Relaxed point defects in Te4InMg2Na (I-42m)

Each is one defect in a periodic cell, named by the atoms that it adds and removes. Nearby atoms may have rearranged, and its site needn't be the most stable one. Unless it was free, the lattice is the bulk crystal's, which may come from another functional.

One Te vacancy (In6Mg12Na6Te23, charge +2), relaxed in r2SCAN+rVV10:
47
Lattice="-10.0858 3.3619 -6.2575 -3.3619 10.0858 6.2575 3.3619 10.0858 -6.2575" pbc="T T T"
Mg -6.638 9.982 -9.428
Mg -7.16 17.318 -8.98
Mg -2.9 13.014 -8.929
Te -8.409 8.447 -7.878
Te -4.998 11.644 -7.874
Te -8.484 15.201 -7.907
In -9.976 10.167 -6.324
In -3.385 10.043 -6.215
Na -6.71 13.464 -6.223
In -3.451 16.76 -6.193
Na -6.804 6.679 -6.026
Te -1.809 11.76 -4.671
Te -8.432 18.352 -4.657
Te -8.467 11.709 -4.574
Te -4.956 8.493 -4.54
Te 1.897 8.586 -4.536
Te -5.011 15.205 -4.528
Mg -0.036 10.209 -3.231
Mg -10.043 13.534 -3.178
Mg -3.426 20.115 -3.225
Mg -3.308 6.76 -3.113
Mg -6.674 10.166 -3.116
Mg -3.336 13.497 -3.086
Mg -6.744 16.819 -3.035
Te -1.646 1.616 -1.766
Te -11.786 11.767 -1.796
Te -5.173 5.203 -1.685
Te -8.253 8.306 -1.712
Te -1.487 8.356 -1.731
Te -5.099 11.901 -1.624
Te -1.557 15.093 -1.625
Te -5.102 18.579 -1.596
Te -8.396 15.096 -1.542
In -0.39 19.723 -0.53
Na -3.379 3.385 -0.057
Na -3.357 10.016 -0.087
Na -10.061 10.048 -0.023
In -0.029 13.423 0.011
In -6.679 13.51 -0.01
Na -3.332 16.832 0.115
Te -1.604 5.175 1.465
Te -8.304 11.821 1.546
Te -5.152 8.308 1.596
Te -1.633 11.813 1.599
Te -5.124 15.046 1.708
Mg -3.395 6.67 2.983
Mg -3.288 13.472 3.081

One Te vacancy (In6Mg12Na6Te23, charge -2), relaxed in r2SCAN+rVV10:
47
Lattice="-10.0858 3.3619 -6.2575 -3.3619 10.0858 6.2575 3.3619 10.0858 -6.2575" pbc="T T T"
Mg -6.778 10.129 -9.427
Mg -6.119 16.251 -9.337
Te -4.922 11.669 -7.979
Te -8.48 15.228 -7.979
Te -8.431 8.375 -7.933
Na -6.704 13.441 -6.367
In -3.442 10.019 -6.277
In -9.56 3.918 -6.201
In -10.044 9.917 -6.233
Na 0.045 13.311 -6.159
Na -7.131 6.328 -5.954
Te 2.006 8.711 -4.667
Te -8.423 11.634 -4.683
Te -8.508 18.429 -4.653
Te -5.064 8.362 -4.638
Te -4.98 15.215 -4.63
Te -1.855 11.549 -4.52
Mg -10.102 13.352 -3.202
Mg -6.781 16.808 -3.15
Mg -7.231 3.96 -3.053
Mg -3.373 6.692 -3.103
Mg -6.729 10.044 -3.104
Mg 0.082 9.973 -3.132
Mg -3.424 13.428 -3.115
Te -1.662 1.612 -1.789
Te -11.89 11.827 -1.801
Te -1.585 15.03 -1.723
Te -8.452 15.091 -1.665
Te -5.147 18.582 -1.702
Te -1.552 8.233 -1.598
Te -8.311 8.334 -1.558
Te -5.21 11.872 -1.583
Te -5.067 5.114 -1.511
Na -3.397 10.027 0.026
Na -10.121 10.214 -0.032
In 0.006 13.429 -0.049
In -6.858 13.515 0.026
Na -3.151 17.016 -0.028
In -6.646 6.798 0.065
Te -5.112 15.171 1.503
Te -1.606 11.86 1.615
Te -1.302 4.819 1.741
Te -8.602 12.172 1.735
Te -5.14 8.328 1.809
Mg -3.181 6.566 3.027
Mg -6.891 10.279 3.046
Mg -3.473 13.468 3.053

One Mg vacancy (In6Mg11Na6Te24, charge -2), relaxed in r2SCAN+rVV10:
47
Lattice="-10.0858 3.3619 -6.2575 -3.3619 10.0858 6.2575 3.3619 10.0858 -6.2575" pbc="T T T"
Mg -6.748 10.049 -9.387
Te -8.505 15.427 -8.152
Te -4.939 11.644 -7.934
Te -8.517 8.513 -7.845
Na -6.769 13.63 -6.551
In -3.369 10.069 -6.259
In -9.954 3.36 -6.142
Na -6.904 6.655 -6.066
Te -8.397 11.806 -4.695
Te -4.974 15.249 -4.697
Te -8.534 18.388 -4.665
Te -4.958 8.481 -4.598
Te 1.75 8.465 -4.601
Te -1.78 11.669 -4.615
Te -8.631 4.948 -4.353
Mg -6.711 3.368 -3.181
Mg -3.379 13.5 -3.2
Mg -6.758 16.804 -3.185
Mg -3.396 6.694 -3.086
Mg -6.778 10.089 -3.12
Mg 0.041 10.124 -3.072
Mg -10.061 13.436 -3.132
Te -8.284 8.133 -1.906
Te -1.594 8.316 -1.67
Te -5.139 11.897 -1.693
Te -1.649 15.079 -1.662
Te -5.141 18.57 -1.69
Te -1.564 1.567 -1.564
Te -5.04 5.019 -1.561
Te -11.833 11.847 -1.647
Te -8.366 15.102 -1.596
Na -10.007 9.878 -0.214
In -6.711 6.801 -0.115
In -0.012 13.368 -0.104
Na -3.37 10.105 -0.027
In -6.753 13.443 -0.006
Na -3.408 16.816 0.022
In -0.064 6.759 0.104
Na -3.146 3.432 0.261
Te -5.123 8.327 1.65
Te -8.346 11.777 1.586
Te -1.606 11.859 1.672
Te -5.148 15.005 1.684
Te -1.371 5.169 1.891
Mg -3.324 6.699 3.073
Mg -6.688 10.11 3.146
Mg -3.357 13.434 3.2

One Mg vacancy (In6Mg11Na6Te24, charge -1, atomic moments summing to 0.6 μB), relaxed in r2SCAN+rVV10:
47
Lattice="-10.0858 3.3619 -6.2575 -3.3619 10.0858 6.2575 3.3619 10.0858 -6.2575" pbc="T T T"
In -6.642 13.458 -12.385
Mg -6.735 10.05 -9.391
Mg -3.34 13.41 -9.394
Te -8.517 15.522 -8.228
Te -8.494 8.498 -7.851
Te -4.952 11.639 -7.909
Na -6.798 13.649 -6.579
In -3.363 10.053 -6.257
In -10.08 10.118 -6.163
Na -6.863 6.676 -6.073
Na 0.157 13.475 -6.056
Te -8.391 11.81 -4.679
Te -5.007 15.242 -4.699
Te -8.505 18.403 -4.671
Te -4.937 8.474 -4.586
Te 1.739 8.47 -4.579
Te -1.789 11.668 -4.611
Te -8.591 4.949 -4.364
Mg -3.398 13.491 -3.203
Mg -6.764 16.807 -3.16
Mg -3.366 6.695 -3.083
Mg -6.744 10.091 -3.129
Mg 0.021 10.13 -3.067
Mg -10.061 13.441 -3.113
Te -8.279 8.07 -1.993
Te -5.148 11.9 -1.681
Te -1.623 15.047 -1.681
Te -5.132 18.561 -1.682
Te -1.562 1.57 -1.576
Te -5.078 5.064 -1.571
Te -1.584 8.312 -1.631
Te -11.828 11.861 -1.603
Te -8.367 15.099 -1.588
Na -9.98 9.86 -0.239
In -6.746 6.804 -0.069
In 0 13.379 -0.058
Na -3.379 10.111 -0.03
In -6.756 13.449 0.005
Na -3.389 16.793 0.01
Te -5.129 8.334 1.648
Te -8.353 11.767 1.582
Te -1.595 11.843 1.666
Te -5.138 15.002 1.688
Te -1.447 5.172 1.831
Mg -3.339 6.744 3.128
Mg -6.7 10.11 3.153
Mg -3.348 13.432 3.19

One In vacancy (In5Mg12Na6Te24, charge -3), relaxed in r2SCAN+rVV10:
47
Lattice="-10.0858 3.3619 -6.2575 -3.3619 10.0858 6.2575 3.3619 10.0858 -6.2575" pbc="T T T"
Mg -6.888 10.162 -9.446
Te -4.91 11.635 -7.965
Te -8.536 15.27 -7.959
Te -8.506 8.422 -7.929
Na -6.716 13.465 -6.42
In -10.072 10.002 -6.257
In -3.351 10.08 -6.273
Na -6.832 6.576 -6.172
Te -8.617 4.819 -4.662
Te -8.431 11.67 -4.683
Te -4.965 8.449 -4.624
Te 1.9 8.646 -4.641
Te -1.772 11.632 -4.553
Te -4.973 15.204 -4.638
Te -8.509 18.445 -4.593
Mg -6.799 3.514 -3.195
Mg -9.926 6.636 -3.192
Mg 0.08 9.931 -3.157
Mg -3.355 6.704 -3.103
Mg -6.716 10.075 -3.135
Mg -10.163 13.293 -3.118
Mg -3.339 13.467 -3.126
Mg -6.733 16.842 -3.145
Te -8.334 15.028 -1.726
Te -1.571 15.08 -1.682
Te -5.099 18.586 -1.677
Te -1.469 1.456 -1.619
Te -5.083 5.097 -1.577
Te -1.627 8.305 -1.572
Te -8.315 8.357 -1.597
Te -5.123 11.864 -1.636
Te -11.971 11.998 -1.631
Na -3.243 3.18 -0.067
Na -10.234 10.208 -0.115
In -6.68 6.757 0.02
In -6.768 13.485 -0.004
In -0.004 13.465 0.001
Na -3.381 10.097 0.125
Na -3.202 16.959 0.071
Te -8.374 11.892 1.62
Te -5.113 15.109 1.573
Te -1.568 5.056 1.656
Te -5.159 8.298 1.738
Te -1.568 11.899 1.685
Mg -3.181 6.794 3.175
Mg -6.673 10.265 3.174
Mg -3.528 13.371 3.176

One In vacancy (In5Mg12Na6Te24, charge -2, atomic moments summing to 0.5 μB), relaxed in r2SCAN+rVV10:
47
Lattice="-10.0858 3.3619 -6.2575 -3.3619 10.0858 6.2575 3.3619 10.0858 -6.2575" pbc="T T T"
Mg -6.81 10.154 -9.388
Te -8.501 8.432 -7.925
Te -4.893 11.615 -7.891
Te -8.532 15.289 -7.908
Na -6.736 13.437 -6.383
In -10.082 10.015 -6.259
In -10.08 16.896 -6.259
Na -6.907 6.514 -6.165
In -3.334 10.033 -6.232
Te -8.705 4.721 -4.599
Te -4.994 8.409 -4.633
Te 1.996 8.721 -4.56
Te -1.753 11.63 -4.554
Te -8.469 11.659 -4.64
Te -4.987 15.193 -4.632
Te -8.473 18.492 -4.606
Mg -6.797 3.442 -3.151
Mg -9.982 6.643 -3.162
Mg -3.367 6.689 -3.112
Mg 0.083 9.993 -3.111
Mg -6.712 10.062 -3.135
Mg -10.162 13.37 -3.147
Mg -3.333 13.473 -3.129
Mg -6.728 16.849 -3.143
Te -5.121 11.865 -1.652
Te -12.071 12.097 -1.69
Te -8.342 15.047 -1.705
Te -1.593 15.124 -1.671
Te -5.074 18.568 -1.654
Te -5.084 5.062 -1.593
Te -8.336 8.346 -1.613
Te -1.614 8.297 -1.611
Na -10.257 10.281 -0.161
Na -3.196 3.132 -0.084
In -6.713 6.713 -0.009
In -6.744 13.491 -0.015
Na -3.36 10.104 0.083
Na -3.153 17.017 0.124
Te -8.359 11.893 1.616
Te -1.557 11.929 1.638
Te -5.093 15.105 1.583
Te -1.588 5.067 1.652
Te -5.168 8.296 1.654
Mg -3.254 6.803 3.125
Mg -6.684 10.194 3.125
Mg -3.472 13.38 3.135
Te -4.754 11.457 4.571

One interstitial Te atom (In6Mg12Na6Te25, charge -2), relaxed in r2SCAN+rVV10:
49
Lattice="-10.0858 3.3619 -6.2575 -3.3619 10.0858 6.2575 3.3619 10.0858 -6.2575" pbc="T T T"
Mg -6.765 9.757 -9.443
Mg -3.435 13.34 -9.262
Mg -6.779 16.845 -9.29
Te -5.062 11.5 -7.926
Te -8.598 15.302 -7.87
Te -8.17 8.216 -7.387
Na -6.791 13.441 -6.484
In -3.393 9.992 -6.272
In -9.816 10.038 -6.186
In -3.369 16.806 -6.192
Na 0.025 13.569 -5.924
Na -6.409 6.453 -5.789
Te 1.692 8.745 -4.669
Te -5.057 15.15 -4.713
Te -8.178 18.333 -4.679
Te -1.895 11.646 -4.649
Te -8.346 11.754 -4.544
Te -8.514 4.954 -4.405
Te -4.843 8.518 -4.403
Mg -3.53 13.396 -3.217
Mg -6.663 10.134 -3.071
Mg -0.037 10.19 -3.142
Mg -10.137 13.337 -3.115
Mg -6.662 16.755 -3.116
Mg -3.324 6.642 -3.009
Te -1.397 14.825 -2.321
Te -1.61 1.909 -1.694
Te -1.365 8.146 -1.685
Te -8.241 8.309 -1.668
Te -8.419 15.06 -1.725
Te -5.111 18.642 -1.732
Te -5.144 5.057 -1.542
Te -5.203 11.928 -1.532
Te -12 11.984 -1.532
Na -3.254 16.723 -0.619
Na -3.314 9.945 -0.285
Na -10.143 10.079 -0.224
In -0.136 0.282 0.047
In -6.968 13.484 0.059
In -0.152 13.554 0.128
Te -1.871 15.34 1.415
Te -5.174 8.471 1.604
Te -1.614 11.514 1.565
Te -8.509 11.767 1.629
Te -5.352 15.045 1.582
Te -1.464 5.329 1.762
Mg -3.372 6.922 3.069
Mg -3.07 13.533 3.064
Mg -6.702 10.274 3.151

One interstitial Te atom (In6Mg12Na6Te25, charge -1, atomic moments summing to 0.6 μB), relaxed in r2SCAN+rVV10:
49
Lattice="-10.0858 3.3619 -6.2575 -3.3619 10.0858 6.2575 3.3619 10.0858 -6.2575" pbc="T T T"
Mg -6.612 9.983 -9.468
Mg -3.432 13.417 -9.35
Mg -6.73 16.811 -9.335
Te -5.019 11.657 -7.852
Te -8.521 15.307 -7.846
Te -8.406 8.297 -7.592
Na -6.809 13.467 -6.276
In -10.032 10.016 -6.175
In -3.336 10.133 -6.228
In -3.335 16.775 -6.216
Na -6.437 6.663 -6.122
Na 0.031 13.495 -6.116
In -10.11 16.864 -6.04
Te -8.406 5.075 -4.574
Te 1.864 8.777 -4.587
Te -8.446 11.64 -4.566
Te -4.942 15.149 -4.631
Te -8.124 18.374 -4.638
Te -4.83 8.527 -4.501
Te -1.783 11.705 -4.538
Mg -10.152 13.338 -3.18
Mg -3.345 6.601 -3.118
Mg -6.68 10.071 -3.122
Mg 0.04 10.165 -3.074
Mg -3.42 13.426 -3.076
Mg -6.58 16.764 -3.086
Te -1.428 8.132 -1.769
Te -8.399 15.036 -1.821
Te -1.56 15.017 -1.794
Te -1.638 1.76 -1.725
Te -8.224 8.263 -1.679
Te -5.106 18.675 -1.66
Te -5.128 5.06 -1.604
Te -5.238 11.893 -1.61
Te -11.961 11.956 -1.586
Na -3.419 9.869 -0.384
Na -10.104 10.061 -0.285
In -0.02 0.27 0.002
In -7.008 13.42 -0.029
Na -3.422 16.983 -0.015
Te -1.632 11.459 1.415
Te -5.358 14.944 1.515
Te -5.147 8.404 1.608
Te -8.528 11.754 1.605
Te -1.81 15.286 1.69
Te -1.604 5.208 1.794
Mg -3.273 13.309 2.895
Mg -6.741 10.187 3.084
Mg -3.425 6.851 3.154

One interstitial In atom (In7Mg12Na6Te24, charge +3), relaxed in r2SCAN+rVV10:
49
Lattice="-10.0858 3.3619 -6.2575 -3.3619 10.0858 6.2575 3.3619 10.0858 -6.2575" pbc="T T T"
In -6.713 13.41 -12.476
Mg -3.296 13.394 -9.332
Mg -6.792 16.862 -9.28
Mg -6.721 9.896 -9.209
Te -4.807 11.501 -7.944
Te -8.616 15.281 -7.871
Te -8.452 8.433 -7.641
Na -6.729 13.344 -6.526
Na 0.022 13.483 -6.18
In -10.053 10.113 -6.082
In -3.441 10.109 -6.003
In -10.004 16.691 -5.954
Na -6.872 6.537 -5.915
Te -5.022 15.122 -4.722
Te -8.416 11.774 -4.565
Te -5.002 8.434 -4.502
Te 1.718 8.382 -4.492
Te -1.728 11.706 -4.537
Te -8.403 18.416 -4.514
Te -8.69 4.764 -4.304
Mg -6.745 10.115 -3.086
Mg -3.437 13.373 -3.11
Mg -6.783 16.675 -3.066
Mg -3.351 6.792 -3.007
Mg -0.104 10.071 -2.99
Mg -10.014 13.414 -2.984
Na -3.355 16.745 -3.041
Te -5.08 5.089 -1.646
Te -8.344 8.354 -1.621
Te -5.092 11.813 -1.579
Te -1.591 1.591 -1.521
Te -1.574 8.278 -1.521
Te -11.796 11.817 -1.505
Te -8.349 15.079 -1.45
Te -1.645 15.081 -1.374
Te -5.027 18.469 -1.387
In -6.714 6.716 -0.12
Na -3.235 10.168 0.044
In -6.662 13.439 -0.002
Na -9.965 10.129 0.146
In -3.334 16.78 0.277
Te -5.058 8.339 1.589
Te -1.627 5.153 1.748
Te -5.028 15.081 1.745
Te -8.163 11.895 1.761
Te -1.594 11.823 1.873
Mg -3.282 6.798 3.211
Mg -6.599 10.105 3.185
Mg -3.273 13.449 3.358

Te in place of one Na atom (In6Mg12Na5Te25, charge +1), relaxed in r2SCAN+rVV10:
48
Lattice="-10.0858 3.3619 -6.2575 -3.3619 10.0858 6.2575 3.3619 10.0858 -6.2575" pbc="T T T"
Mg -6.798 10.102 -9.404
Te -4.846 11.557 -7.955
Te -8.597 15.322 -7.96
Te -8.489 8.465 -7.915
Te -7.31 12.851 -6.814
Na -6.727 6.707 -6.262
Na -0.036 13.406 -6.252
In -3.356 16.846 -6.196
Na -6.723 20.157 -6.234
In -3.261 10.022 -6.143
Te 1.785 8.481 -4.705
Te -5.015 15.191 -4.75
Te -8.485 4.945 -4.595
Te -4.961 8.463 -4.609
Te -8.615 11.543 -4.587
Te -1.765 11.678 -4.521
Te -8.489 18.42 -4.55
Mg 0.039 10.005 -3.159
Mg -3.421 13.532 -3.186
Mg -6.663 16.771 -3.176
Mg -6.672 3.465 -3.102
Mg -3.358 6.711 -3.123
Mg -9.971 6.762 -3.116
Mg -6.595 10.087 -3.072
Mg -10.085 13.573 -3.099
Te -1.596 8.317 -1.651
Te -11.774 11.861 -1.686
Te -1.57 15.043 -1.699
Te -5.136 18.606 -1.689
Te -1.572 1.618 -1.645
Te -5.106 5.178 -1.594
Te -8.267 8.381 -1.643
Te -5.113 11.92 -1.64
Te -8.283 15.074 -1.647
In -0.134 6.572 -0.069
In -13.402 13.452 -0.053
Na -3.377 16.796 -0.075
Na -3.384 10.088 -0.033
In -6.747 13.452 0.03
In -0.06 13.549 0.096
Te -1.627 11.852 1.627
Te -5.129 15.064 1.637
Te -1.631 5.059 1.706
Te -5.115 8.36 1.68
Te -8.346 11.871 1.686
Mg -3.347 6.764 3.127
Mg -6.707 10.126 3.141
Mg -3.383 13.46 3.104

Te in place of one Na atom (In6Mg12Na5Te25, charge +3), relaxed in r2SCAN+rVV10:
48
Lattice="-10.0858 3.3619 -6.2575 -3.3619 10.0858 6.2575 3.3619 10.0858 -6.2575" pbc="T T T"
Mg -6.805 10.087 -9.44
Te -8.45 8.433 -7.958
Te -8.534 15.296 -7.878
Te -4.886 11.623 -7.841
Te -6.733 13.437 -6.304
Na -6.741 6.673 -6.249
In -3.258 9.956 -6.074
Te 1.743 8.468 -4.672
Te -8.494 11.675 -4.664
Te -4.966 15.208 -4.672
Te -8.515 4.908 -4.622
Te -4.985 8.433 -4.583
Te -1.691 11.697 -4.618
Te -8.494 18.458 -4.625
Mg -6.686 3.436 -3.178
Mg -9.991 6.745 -3.218
Mg -3.313 6.701 -3.154
Mg -0.013 9.996 -3.168
Mg -6.605 10.094 -3.094
Mg -3.354 13.287 -3.076
Mg -10.145 13.55 -3.099
Mg -6.872 16.824 -3.095
Mg -3.437 20.249 -3.107
Te -1.518 14.944 -1.784
Te -1.614 1.593 -1.67
Te -5.067 5.094 -1.654
Te -8.347 8.39 -1.714
Te -11.849 11.854 -1.71
Te -5.227 18.607 -1.721
Te -1.663 8.384 -1.622
Te -5.118 11.823 -1.556
Te -8.324 15.011 -1.643
In -0.039 6.661 -0.223
In -6.677 6.789 -0.216
Na -3.326 16.797 -0.184
Na -3.258 3.412 0.039
Na -10.105 10.116 -0.035
In -6.725 13.466 0.049
In -0.134 13.528 0.15
Na -3.545 9.922 0.178
Te -1.681 11.806 1.615
Te -8.369 11.863 1.634
Te -5.077 15.092 1.59
Te -1.481 5.222 1.661
Te -5.374 8.141 1.813
Mg -3.329 6.733 3.092
Mg -3.412 13.441 3.094
In -3.375 10.07 6.199

Te in place of one Na atom (In6Mg12Na5Te25, charge -1), loosely relaxed in r2SCAN+rVV10:
48
Lattice="-10.0858 3.3619 -6.2575 -3.3619 10.0858 6.2575 3.3619 10.0858 -6.2575" pbc="T T T"
Mg -6.653 10.213 -9.276
Mg -6.57 16.447 -9.313
Te -8.502 8.577 -7.936
Te -4.992 11.857 -7.753
Te -7.377 14.16 -7.754
Na -6.6 6.83 -6.466
Na -6.763 20.03 -6.319
In -10.013 10.135 -6.157
In -3.385 10.146 -6.222
In -3.366 16.683 -6.207
Na -0.005 13.439 -6.076
Te -8.267 4.936 -4.84
Te 1.871 8.348 -4.784
Te -8.268 11.754 -4.708
Te -4.965 14.99 -4.693
Te -4.94 8.467 -4.587
Te -1.699 11.506 -4.494
Te -8.456 18.429 -4.404
Mg -9.915 13.356 -3.163
Mg -6.609 16.639 -3.183
Mg -6.689 3.328 -3.147
Mg -3.335 6.743 -3.06
Mg -6.751 10.049 -3.118
Mg -3.33 13.379 -3.1
Mg 0.023 16.669 -3.117
Mg -3.313 20.089 -3.131
Mg 0.384 9.968 -3.011
Te 0.721 12.733 -1.924
Te -11.786 11.783 -1.769
Te -8.291 8.178 -1.658
Te -5.241 18.624 -1.728
Te -1.651 1.538 -1.551
Te -5.064 5.071 -1.626
Te -1.479 8.333 -1.643
Te -5.087 11.759 -1.591
Te -8.218 14.966 -1.634
Te -1.865 15.249 -1.537
In -13.331 13.385 -0.073
In -6.698 13.343 0.05
Na -3.249 10.056 0.057
Na -3.675 16.951 0.123
In -0.346 13.789 0.395
Te -5.079 8.227 1.644
Te -8.329 11.727 1.643
Te -1.397 5.063 1.73
Te -5.165 14.96 1.748
Te -1.629 11.836 1.883
Mg -3.419 13.432 3.306

Te in place of one Na atom (In6Mg12Na5Te25, charge +2, atomic moments summing to 0.6 μB), relaxed in r2SCAN+rVV10:
48
Lattice="-10.0858 3.3619 -6.2575 -3.3619 10.0858 6.2575 3.3619 10.0858 -6.2575" pbc="T T T"
Mg -6.766 10.074 -9.415
Te -8.465 8.455 -7.929
Te -4.824 11.555 -7.896
Te -8.592 15.358 -7.919
Te -7.061 13.101 -6.611
Na -6.746 6.683 -6.249
Na 0.038 13.433 -6.228
In -3.238 9.942 -6.126
Te -5.027 15.178 -4.737
Te -8.493 4.929 -4.575
Te -4.966 8.429 -4.598
Te 1.791 8.489 -4.637
Te -8.549 11.613 -4.601
Te -1.74 11.675 -4.583
Te -8.501 18.434 -4.617
Mg -9.988 6.771 -3.16
Mg 0.016 10.038 -3.162
Mg -3.407 13.414 -3.168
Mg -6.785 16.784 -3.167
Mg -6.659 3.442 -3.128
Mg -3.329 6.701 -3.127
Mg -6.577 10.08 -3.077
Mg -10.127 13.584 -3.097
Te -1.594 15.028 -1.756
Te -8.306 8.399 -1.676
Te -11.811 11.869 -1.695
Te -5.16 18.559 -1.725
Te -1.584 1.595 -1.642
Te -5.078 5.135 -1.611
Te -1.603 8.351 -1.647
Te -5.115 11.888 -1.607
Te -8.309 15.049 -1.64
In -0.078 6.62 -0.13
In -6.722 6.755 -0.078
Na -3.341 16.82 -0.075
Na -3.456 10.005 0.034
Na -10.094 10.113 0.004
In -13.417 13.447 -0.03
In -6.736 13.464 0.041
In -0.143 13.563 0.097
Te -1.67 11.837 1.613
Te -5.102 15.074 1.623
Te -1.568 5.145 1.684
Te -5.232 8.266 1.716
Te -8.341 11.865 1.667
Mg -3.346 6.764 3.113
Mg -3.4 13.45 3.113
Mg -6.74 10.132 3.151

Te in place of one Mg atom (In6Mg11Na6Te25, charge +2), relaxed in r2SCAN+rVV10:
48
Lattice="-10.0858 3.3619 -6.2575 -3.3619 10.0858 6.2575 3.3619 10.0858 -6.2575" pbc="T T T"
Mg -6.696 10.083 -9.382
Mg -3.286 13.371 -9.291
Te -8.477 8.47 -7.95
Te -4.958 11.671 -7.895
Te -8.569 15.139 -7.785
In -9.979 10.156 -6.37
Na -6.653 6.803 -6.314
In -3.348 10.076 -6.261
Na -0.053 13.389 -6.313
Na -6.664 13.382 -6.192
Na -6.784 20.22 -6.196
In -3.292 16.692 -6.148
Te -8.392 4.873 -4.721
Te -4.934 8.491 -4.6
Te 1.783 8.479 -4.595
Te -8.52 11.685 -4.585
Te -1.787 11.698 -4.608
Te -4.981 15.198 -4.563
Te -8.461 18.405 -4.576
Mg -3.331 6.729 -3.156
Mg -0.062 10.039 -3.237
Mg -6.658 10.147 -3.219
Te -10.089 6.722 -3.146
Mg -3.391 13.415 -3.107
Mg -10.084 13.493 -3.133
Mg -6.721 16.808 -3.075
Mg -0.063 16.897 -3.052
Mg -3.397 20.169 -3.125
Te -1.601 1.605 -1.686
Te -5.113 5.155 -1.669
Te -1.598 8.339 -1.653
Te -11.822 11.875 -1.656
Te -1.597 15.04 -1.684
Te -5.151 11.842 -1.629
Te -8.324 15.035 -1.641
Te -5.119 18.573 -1.636
Te -8.239 8.374 -1.531
In -0.095 20.112 -0.083
Na -3.369 10.096 -0.022
In -6.724 13.46 0.006
Na -3.358 16.802 -0.003
In -0.073 13.561 0.088
Te -1.682 5.249 1.519
Te -5.134 8.349 1.638
Te -1.604 11.845 1.629
Te -8.318 11.853 1.638
Te -5.125 15.043 1.643
Mg -3.372 13.448 3.089

Te in place of one Mg atom (In6Mg11Na6Te25, charge +1, atomic moments summing to 0.6 μB), loosely relaxed in r2SCAN+rVV10:
48
Lattice="-10.0858 3.3619 -6.2575 -3.3619 10.0858 6.2575 3.3619 10.0858 -6.2575" pbc="T T T"
Te -7.141 16.474 -9.738
Mg -6.727 10.07 -9.353
Mg -3.213 13.323 -9.247
Te -8.489 8.474 -7.873
Te -4.932 11.623 -7.889
Te -8.67 15.065 -7.732
In -10 10.194 -6.301
In -10.046 23.456 -6.283
Na -6.692 6.786 -6.187
In -3.331 10.049 -6.239
Na -6.569 13.454 -6.241
Te -8.304 4.757 -4.631
Te -4.908 8.501 -4.554
Te 1.795 8.48 -4.596
Te -1.773 11.716 -4.628
Te -8.44 11.752 -4.617
Te -4.928 15.286 -4.595
Te -8.469 18.429 -4.58
Mg -0.081 10.028 -3.239
Mg -6.695 10.113 -3.151
Mg -3.386 13.461 -3.153
Mg -3.343 6.686 -3.126
Mg -10.051 13.49 -3.126
Mg -6.724 16.808 -3.093
Mg -0.119 16.976 -3.067
Te -8.314 8.305 -1.724
Te -1.597 8.319 -1.676
Te -11.787 11.843 -1.668
Te -5.139 11.892 -1.668
Te -1.601 15.057 -1.687
Te -1.558 1.577 -1.596
Te -5.101 5.138 -1.614
Te -8.333 15.076 -1.604
Te -5.104 18.571 -1.644
Na -3.335 10.135 -0.071
Na -3.336 3.353 0
In -6.71 6.768 -0.02
Na -10.064 10.043 -0.021
In -6.719 13.463 0.007
Na -3.361 16.802 0.012
In -0.095 13.575 0.104
Te -1.787 5.417 1.525
Te -5.143 8.424 1.592
Te -8.297 11.82 1.62
Te -1.612 11.856 1.67
Te -5.111 15.025 1.665
Mg -6.719 10.109 3.153
Mg -3.377 13.443 3.163

Na in place of one Te atom (In6Mg12Na7Te23, charge +1), relaxed in r2SCAN+rVV10:
48
Lattice="-10.0858 3.3619 -6.2575 -3.3619 10.0858 6.2575 3.3619 10.0858 -6.2575" pbc="T T T"
Mg -7.022 10.067 -9.453
Mg -3.225 12.854 -9.299
Mg -7.218 16.894 -9.331
Te -5.073 11.48 -7.838
Te -8.578 15.125 -7.78
Te -8.528 8.341 -7.721
Na -5.499 8.015 -7.473
Na -6.832 19.965 -6.477
In -3.483 16.681 -6.33
Na -6.793 13.315 -6.208
In -3.238 10.109 -6.149
In -9.652 3.903 -5.778
Na -7.164 6.231 -4.877
Te 1.85 8.677 -4.6
Te -1.675 11.75 -4.59
Te -4.979 15.07 -4.62
Te -4.937 8.516 -4.531
Te -8.622 11.666 -4.521
Te -8.528 18.361 -4.476
Mg -3.35 6.644 -3.149
Mg -0.03 9.993 -3.096
Mg -6.796 10.113 -3.134
Mg -3.325 13.418 -3.051
Mg -6.739 16.601 -3.131
Mg -3.314 20.047 -3.077
Mg -10.23 13.375 -2.954
Mg -0.066 16.89 -3.004
Te -5.416 5.051 -2.002
Te -8.384 8.074 -1.94
Te -5.187 11.848 -1.659
Te -1.578 1.431 -1.563
Te -1.675 8.265 -1.62
Te -5.207 18.481 -1.624
Te -1.619 15.033 -1.544
Te -11.996 11.911 -1.448
Te -8.474 15.057 -1.446
Na -3.468 3.361 -0.342
In -0.076 6.693 0.049
Na -3.425 10.086 0.049
In -6.74 13.432 0.042
In -0.075 13.412 0.13
Na -3.298 16.909 0.136
Te -5.22 8.184 1.547
Te -8.292 11.575 1.487
Te -1.87 5.139 1.551
Te -1.652 11.802 1.745
Te -5.108 14.995 1.67
Mg -3.466 13.329 3.244
